Relaxed crystal structures

Nd2NiO4 (I4/mmm), relaxed in r2SCAN+U:
{"group": "I4/mmm", "cell": {"a": 3.832, "c": 12.304}, "sites": [["Nd", "4e", 0, 0, 0.3646], ["Ni", "2a", 0, 0, 0], ["O", "4c", 0, 0.5, 0], ["O", "4e", 0, 0, 0.1776]]}

NdNiO2 (P4/mmm), relaxed in r2SCAN+U:
{"group": "P4/mmm", "cell": {"a": 3.948, "c": 3.251}, "sites": [["Nd", "1d", 0.5, 0.5, 0.5], ["Ni", "1a", 0, 0, 0], ["O", "2f", 0, 0.5, 0]]}

CuNi2O3 (C2/m), relaxed in HSE06:
{"group": "C2/m", "cell": {"a": 5.326, "b": 2.867, "c": 7.42, "beta": 96.92}, "sites": [["Ni", "4i", 0.6952, 0, 0.1634], ["Cu", "2c", 0, 0, 0.5], ["O", "2a", 0, 0, 0], ["O", "4i", 0.4055, 0, 0.3221]]}

CuNiO2 (C2/m), relaxed in r2SCAN+U:
{"group": "C2/m", "cell": {"a": 5.404, "b": 2.841, "c": 9.908, "beta": 89.4}, "sites": [["Ni", "4i", 0.6661, 0, 0.1218], ["Cu", "4i", 0.9076, 0, 0.3713], ["O", "2a", 0, 0, 0], ["O", "4i", 0.3499, 0, 0.2381], ["O", "2d", 0, 0.5, 0.5]]}

Cu2NiO3 (C2/m), relaxed in r2SCAN+U:
{"group": "C2/m", "cell": {"a": 5.562, "b": 2.806, "c": 7.694, "beta": 103.32}, "sites": [["Ni", "2a", 0, 0, 0], ["Cu", "4i", 0.3525, 0, 0.3294], ["O", "4i", 0.7384, 0, 0.1526], ["O", "2c", 0, 0, 0.5]]}

CuNiO2 (C2/m), relaxed in r2SCAN+U:
{"group": "C2/m", "cell": {"a": 9.786, "b": 2.861, "c": 5.415, "beta": 86.87}, "sites": [["Cu", "4i", 0.1224, 0, 0.132], ["Ni", "4i", 0.3735, 0, 0.3813], ["O", "2b", 0, 0.5, 0], ["O", "2c", 0, 0, 0.5], ["O", "4i", 0.7359, 0, 0.272]]}

CuNi2O3 (Cmcm), relaxed in r2SCAN+U:
{"group": "Cmcm", "cell": {"a": 2.859, "b": 5.324, "c": 14.906}, "sites": [["Ni", "8f", 0, 0.3306, 0.081], ["Cu", "4c", 0, 0.136, 0.25], ["O", "4a", 0, 0, 0], ["O", "8f", 0, 0.6451, 0.159]]}
